Relaxed structures from a DFT study of these cases:
- Ge on Ta's site in TaSi2 (P6222)
- Ge on Si's site in TaSi2 (P6222)

They can include metastable forms and reference structures, such as a clean host or a free molecule. Learned potentials proposed many of the starting structures, and made any amorphous part.

A periodic cell (GeSi162Ta80), relaxed in r2SCAN:
243
Lattice="14.3266 0 0 -7.1633 12.4072 0 0 0 19.6811" pbc="T T T"
Si 1.255 0.615 1.056
Si 5.925 0.659 1.093
Si 10.68 0.652 1.093
Ta 3.617 2.082 1.093
Ta 8.347 2.062 1.096
Ge -0.737 2.332 1.093
Si 10.795 3.442 1.063
Si 6.043 3.482 1.095
Si 1.451 3.595 1.093
Si 3.598 4.835 1.093
Si 8.322 4.783 1.088
Si -1.228 4.915 1.13
Ta 1.224 6.227 1.094
Ta 5.992 6.217 1.093
Ta 10.756 6.181 1.096
Si -1.125 7.62 1.091
Si 3.649 7.628 1.092
Si 8.42 7.618 1.093
Si -3.641 8.927 1.093
Si 1.146 8.937 1.094
Si 5.915 8.951 1.099
Ta -1.194 10.339 1.093
Ta 3.571 10.334 1.091
Ta 8.343 10.361 1.091
Si -3.514 11.759 1.096
Si 1.265 11.759 1.093
Si 5.99 11.763 1.124
Ta 2.38 0.009 3.289
Si -0.049 1.311 3.332
Si 4.783 1.311 3.287
Si 9.549 1.3 3.286
Si 11.969 2.698 3.276
Si 2.418 2.813 3.299
Si 7.171 2.816 3.287
Ta 0.024 4.109 3.271
Ta 4.793 4.138 3.287
Ta 9.573 4.11 3.272
Si -2.38 5.425 3.294
Si 2.406 5.446 3.28
Si 7.18 5.439 3.281
Si 0.002 6.96 3.28
Si 4.786 6.959 3.283
Si 9.557 6.952 3.283
Ta -2.387 8.269 3.278
Ta 2.391 8.269 3.279
Ta 7.169 8.265 3.282
Si -4.776 9.585 3.281
Si -0.001 9.584 3.281
Si 4.777 9.584 3.284
Si -2.39 11.097 3.284
Si 2.382 11.092 3.278
Si 7.158 11.081 3.291
Ta -0.005 12.398 3.283
Ta 4.761 12.394 3.325
Si 13.176 0.645 5.505
Si 3.639 0.655 5.473
Si 8.408 0.652 5.47
Ta 1.201 2.064 5.477
Ta 5.973 2.066 5.473
Ta 10.734 2.063 5.486
Si -1.255 3.472 5.466
Si 3.537 3.482 5.473
Si 8.31 3.474 5.468
Si 1.254 4.786 5.463
Si 6.037 4.792 5.471
Si 10.808 4.776 5.471
Ta -1.192 6.198 5.467
Ta 3.585 6.203 5.468
Ta 8.368 6.197 5.467
Si -3.633 7.613 5.466
Si 1.14 7.612 5.468
Si 5.916 7.613 5.468
Si -1.137 8.922 5.466
Si 3.639 8.924 5.471
Si 8.418 8.921 5.47
Ta -3.586 10.342 5.467
Ta 1.191 10.334 5.469
Ta 5.972 10.333 5.479
Si -1.253 11.748 5.472
Si 3.514 11.743 5.479
Si -6.032 11.753 5.476
Si 1.136 0.652 7.661
Si 5.91 0.653 7.657
Si 10.684 0.651 7.661
Ta -1.192 2.068 7.667
Ta 3.583 2.067 7.657
Ta 8.357 2.065 7.658
Si 1.254 3.479 7.656
Si 6.03 3.479 7.656
Si 10.807 3.479 7.662
Si -1.249 4.786 7.652
Si 3.523 4.79 7.656
Si 8.301 4.788 7.655
Ta -3.58 6.202 7.651
Ta 1.193 6.199 7.653
Ta 5.97 6.201 7.656
Si -1.136 7.613 7.654
Si 3.64 7.612 7.655
Si 8.415 7.609 7.655
Si -3.638 8.926 7.654
Si 1.136 8.924 7.655
Si 5.912 8.92 7.658
Ta -1.194 10.336 7.655
Ta 3.582 10.335 7.659
Ta 8.357 10.333 7.656
Si -3.524 11.75 7.656
Si 1.251 11.749 7.656
Si 6.028 11.746 7.664
Ta 7.162 -0.001 9.842
Si 0.002 1.309 9.844
Si 4.775 1.31 9.842
Si 9.55 1.31 9.842
Si 2.388 2.823 9.841
Si 7.163 2.823 9.842
Si 11.938 2.825 9.843
Ta 0.001 4.135 9.84
Ta 4.776 4.135 9.841
Ta 9.55 4.135 9.841
Si -2.386 5.448 9.838
Si 2.388 5.447 9.841
Si 7.164 5.446 9.84
Si 0.001 6.959 9.838
Si 4.776 6.958 9.841
Si 9.553 6.958 9.839
Ta -2.387 8.271 9.841
Ta 2.388 8.27 9.841
Ta 7.165 8.269 9.842
Si -4.774 9.581 9.841
Si 0 9.581 9.84
Si 4.776 9.581 9.842
Si -2.388 11.094 9.841
Si 2.386 11.094 9.841
Si 7.166 11.092 9.845
Ta -4.774 12.405 9.843
Ta 4.775 12.405 9.843
Si 3.639 0.657 12.03
Si 8.413 0.655 12.027
Si 13.191 0.655 12.024
Ta 1.194 2.069 12.028
Ta 5.968 2.069 12.027
Ta 10.743 2.069 12.025
Si -1.253 3.483 12.024
Si 3.523 3.48 12.027
Si 8.298 3.482 12.026
Si 1.251 4.792 12.027
Si 6.026 4.792 12.027
Si 10.801 4.796 12.023
Ta -1.195 6.206 12.024
Ta 3.581 6.204 12.027
Ta 8.356 6.206 12.026
Si -3.641 7.618 12.026
Si 1.134 7.616 12.025
Si 5.911 7.617 12.028
Si -1.137 8.928 12.027
Si 3.639 8.927 12.026
Si 8.415 8.93 12.028
Ta -3.582 10.34 12.027
Ta 1.193 10.339 12.026
Ta 5.968 10.339 12.027
Si -6.026 11.753 12.03
Si -1.253 11.753 12.028
Si 3.522 11.751 12.026
Si 1.133 0.661 14.216
Si 5.908 0.657 14.213
Si 10.681 0.656 14.207
Ta -1.193 2.069 14.201
Ta 3.578 2.07 14.215
Ta 8.353 2.07 14.209
Si 1.252 3.482 14.212
Si 6.024 3.482 14.212
Si 10.799 3.483 14.204
Si -1.255 4.794 14.207
Si 3.522 4.792 14.212
Si 8.293 4.796 14.21
Ta 1.194 6.205 14.211
Ta 5.968 6.205 14.212
Ta 10.739 6.207 14.212
Si -1.138 7.616 14.212
Si 3.64 7.618 14.211
Si 8.41 7.619 14.213
Si -3.639 8.929 14.213
Si 1.133 8.927 14.211
Si 5.91 8.931 14.213
Ta -5.97 10.342 14.217
Ta -1.197 10.341 14.213
Ta 3.579 10.34 14.21
Si -3.526 11.752 14.214
Si 1.249 11.752 14.212
Si 6.028 11.755 14.206
Ta 2.384 0.004 16.401
Ta 7.157 0 16.399
Si -0.009 1.313 16.402
Si 4.774 1.317 16.4
Si 9.539 1.307 16.389
Si 2.384 2.829 16.405
Si 7.16 2.826 16.397
Si 11.922 2.817 16.363
Ta 0.001 4.144 16.391
Ta 4.776 4.139 16.4
Ta 9.547 4.141 16.388
Si -2.389 5.443 16.392
Si 2.396 5.457 16.395
Si 7.164 5.453 16.4
Si -0.001 6.959 16.395
Si 4.78 6.968 16.397
Si 9.547 6.966 16.398
Ta -2.388 8.266 16.401
Ta 2.388 8.275 16.395
Ta 7.163 8.284 16.4
Si -4.774 9.59 16.402
Si -0.003 9.584 16.396
Si 4.776 9.595 16.4
Si -2.392 11.097 16.402
Si 2.381 11.091 16.398
Si 7.152 11.108 16.397
Ta 4.766 12.4 16.382
Ta 10.726 2.062 18.543
Si -1.277 3.438 18.536
Si 3.641 0.658 18.588
Si 8.409 0.653 18.59
Si 13.097 0.745 18.592
Ta 1.183 2.102 18.597
Ta 5.969 2.072 18.589
Si 3.532 3.497 18.588
Si 8.301 3.481 18.584
Si 1.257 4.824 18.569
Si 6.032 4.801 18.585
Si 10.788 4.794 18.577
Ta -1.19 6.193 18.579
Ta 3.593 6.218 18.581
Ta 8.355 6.212 18.586
Si -3.638 7.614 18.587
Si 1.139 7.622 18.581
Si 5.912 7.635 18.587
Si -1.136 8.924 18.584
Si 3.637 8.938 18.581
Si 8.411 8.937 18.585
Ta -3.583 10.341 18.59
Ta 1.184 10.34 18.585
Ta 5.958 10.371 18.596
Si -1.252 11.75 18.587
Si -6.043 11.77 18.573
Si 3.513 11.756 18.582

A periodic cell (GeSi161Ta81), relaxed in r2SCAN:
243
Lattice="14.3266 0 0 -7.1633 12.4072 0 0 0 19.6811" pbc="T T T"
Si 1.137 0.654 1.093
Si 5.918 0.652 1.088
Si 10.688 0.656 1.093
Ta -1.193 2.069 1.093
Ta 3.594 2.063 1.073
Ta 8.358 2.068 1.093
Si 1.231 3.496 1.065
Si 6.029 3.481 1.093
Si 10.802 3.479 1.093
Si -1.258 4.794 1.091
Si 3.525 4.792 1.094
Si 8.3 4.792 1.093
Ta 1.191 6.205 1.09
Ta 5.97 6.204 1.094
Ta 10.742 6.204 1.092
Si -1.137 7.617 1.091
Si 3.641 7.617 1.093
Si 8.415 7.615 1.093
Si -3.639 8.926 1.092
Si 1.136 8.927 1.093
Si 5.912 8.927 1.093
Ta -5.969 10.339 1.093
Ta -1.192 10.338 1.092
Ta 3.583 10.34 1.093
Si -3.522 11.75 1.09
Si 1.254 11.751 1.092
Si 6.027 11.752 1.093
Si -0.016 1.298 3.289
Si 4.791 1.298 3.271
Si 9.551 1.311 3.28
Ge 2.388 2.806 3.28
Si 7.165 2.826 3.28
Si 11.937 2.826 3.28
Ta -0.013 4.147 3.278
Ta 4.788 4.147 3.282
Ta 9.551 4.135 3.28
Si -2.391 5.45 3.28
Si 7.166 5.45 3.28
Si 2.388 5.483 3.28
Si -0.002 6.962 3.279
Si 4.778 6.962 3.281
Si 9.551 6.959 3.28
Ta -2.388 8.272 3.28
Ta 2.388 8.275 3.28
Ta 7.164 8.272 3.28
Si -4.776 9.579 3.28
Si 0 9.584 3.28
Si 4.775 9.584 3.281
Si -2.386 11.09 3.28
Si 2.388 11.094 3.28
Si 7.162 11.09 3.281
Ta -4.776 12.39 3.28
Ta 0.002 12.404 3.279
Ta 4.774 12.404 3.281
Si 3.639 0.654 5.467
Si 8.414 0.656 5.467
Si 13.184 0.652 5.472
Ta 1.182 2.063 5.487
Ta 5.968 2.069 5.467
Ta 10.744 2.068 5.468
Si -1.253 3.481 5.468
Si 3.544 3.496 5.495
Si 8.3 3.479 5.467
Si 1.25 4.792 5.466
Si 6.033 4.794 5.469
Si 10.802 4.792 5.467
Ta -1.194 6.204 5.467
Ta 3.584 6.205 5.47
Ta 8.36 6.204 5.468
Si -3.639 7.615 5.467
Si 1.135 7.617 5.468
Si 5.913 7.617 5.469
Si -1.136 8.927 5.467
Si 3.64 8.927 5.468
Si 8.415 8.926 5.469
Ta -3.582 10.339 5.467
Ta 1.193 10.34 5.468
Ta 5.968 10.338 5.469
Si -6.029 11.75 5.47
Si -1.252 11.752 5.467
Si 3.522 11.751 5.468
Si 1.134 0.651 7.659
Si 5.911 0.656 7.654
Si 10.686 0.656 7.655
Ta -1.193 2.068 7.655
Ta 3.581 2.066 7.657
Ta 8.357 2.068 7.655
Si 1.251 3.482 7.658
Si 6.029 3.48 7.656
Si 10.803 3.48 7.654
Si -1.252 4.792 7.655
Si 3.525 4.798 7.662
Si 8.3 4.792 7.655
Ta -3.582 6.203 7.654
Ta 1.195 6.205 7.654
Ta 5.97 6.205 7.656
Si -1.136 7.616 7.654
Si 3.64 7.617 7.655
Si 8.415 7.615 7.655
Si -3.639 8.927 7.654
Si 1.136 8.928 7.654
Si 5.912 8.928 7.655
Ta -1.194 10.339 7.654
Ta 3.581 10.34 7.655
Ta 8.356 10.337 7.656
Si 6.026 11.749 7.657
Si -3.524 11.75 7.654
Si 1.251 11.752 7.654
Ta 2.388 -0.001 9.842
Ta 7.163 0 9.841
Ta 11.938 0 9.842
Si -0.001 1.312 9.842
Si 4.776 1.311 9.842
Si 9.551 1.312 9.841
Si 2.387 2.824 9.842
Si 7.164 2.824 9.841
Si 11.938 2.824 9.842
Ta -0.001 4.136 9.842
Ta 4.776 4.135 9.842
Ta 9.551 4.135 9.841
Si -2.388 5.448 9.841
Si 2.386 5.449 9.844
Si 7.164 5.447 9.841
Si 0 6.96 9.841
Si 4.776 6.96 9.842
Si 9.551 6.96 9.841
Ta -2.388 8.271 9.841
Ta 2.388 8.272 9.841
Ta 7.163 8.271 9.841
Si -4.775 9.583 9.841
Si 0 9.584 9.841
Si 4.775 9.583 9.842
Si -2.388 11.095 9.841
Si 2.388 11.096 9.841
Si 7.163 11.095 9.842
Si 3.64 0.656 12.028
Si 8.415 0.656 12.027
Si 13.19 0.655 12.028
Ta 1.194 2.068 12.028
Ta 5.97 2.068 12.028
Ta 10.745 2.068 12.028
Si -1.252 3.48 12.028
Si 3.524 3.48 12.028
Si 8.299 3.48 12.028
Si 1.251 4.791 12.028
Si 6.028 4.792 12.028
Si 10.803 4.792 12.028
Ta -1.194 6.204 12.027
Ta 3.582 6.204 12.028
Ta 8.357 6.204 12.028
Si -3.639 7.616 12.027
Si 1.136 7.616 12.027
Si 5.912 7.616 12.028
Si -1.136 8.927 12.027
Si 3.639 8.927 12.028
Si 8.415 8.927 12.028
Ta -3.582 10.339 12.027
Ta 1.194 10.339 12.027
Ta 5.969 10.339 12.028
Si -6.027 11.751 12.028
Si -1.252 11.751 12.027
Si 3.523 11.751 12.028
Si 1.136 0.656 14.214
Si 5.912 0.655 14.213
Si 10.687 0.656 14.214
Ta -1.194 2.068 14.214
Ta 3.582 2.068 14.214
Ta 8.357 2.068 14.214
Si 1.252 3.48 14.214
Si 6.028 3.48 14.214
Si 10.803 3.48 14.214
Si -1.252 4.792 14.214
Si 3.524 4.791 14.213
Si 8.299 4.792 14.214
Ta -3.582 6.204 14.214
Ta 1.194 6.204 14.213
Ta 5.969 6.204 14.214
Si -1.136 7.616 14.213
Si 3.64 7.616 14.214
Si 8.415 7.616 14.214
Si -3.64 8.927 14.214
Si 1.136 8.927 14.214
Si 5.912 8.927 14.214
Ta -5.969 10.339 14.214
Ta -1.194 10.339 14.213
Ta 3.582 10.339 14.214
Si -3.524 11.751 14.214
Si 1.252 11.751 14.214
Si 6.027 11.751 14.214
Ta 2.387 -0.001 16.4
Ta 7.164 0 16.4
Ta 11.939 0 16.401
Si -0.001 1.311 16.399
Si 4.776 1.312 16.399
Si 9.551 1.312 16.4
Si 2.388 2.824 16.399
Si 7.164 2.824 16.4
Si 11.938 2.824 16.4
Ta -0.001 4.135 16.399
Ta 4.776 4.136 16.4
Ta 9.551 4.135 16.4
Si -2.388 5.447 16.4
Si 2.389 5.449 16.398
Si 7.163 5.448 16.4
Si 0 6.96 16.399
Si 4.776 6.96 16.401
Si 9.551 6.96 16.4
Ta -2.388 8.271 16.4
Ta 2.388 8.272 16.4
Ta 7.163 8.271 16.401
Si -4.776 9.583 16.4
Si 0 9.583 16.4
Si 4.776 9.584 16.401
Si -2.387 11.095 16.399
Si 2.388 11.096 16.4
Si 7.163 11.095 16.401
Si 3.642 0.651 18.582
Si 8.416 0.656 18.586
Si 13.191 0.656 18.587
Ta 1.195 2.066 18.584
Ta 5.969 2.068 18.587
Ta 10.745 2.068 18.587
Si -1.253 3.48 18.586
Si 3.524 3.482 18.583
Si 8.299 3.48 18.587
Si 1.251 4.798 18.579
Si 6.028 4.792 18.587
Si 10.802 4.792 18.587
Ta -1.195 6.205 18.586
Ta 3.581 6.205 18.587
Ta 8.357 6.203 18.587
Si -3.64 7.615 18.586
Si 1.135 7.617 18.586
Si 5.912 7.616 18.587
Si -1.136 8.928 18.586
Si 3.639 8.928 18.587
Si 8.415 8.927 18.587
Ta -3.581 10.337 18.586
Ta 1.194 10.34 18.587
Ta 5.969 10.339 18.588
Si -1.25 11.749 18.585
Si -6.027 11.75 18.587
Si 3.524 11.752 18.587
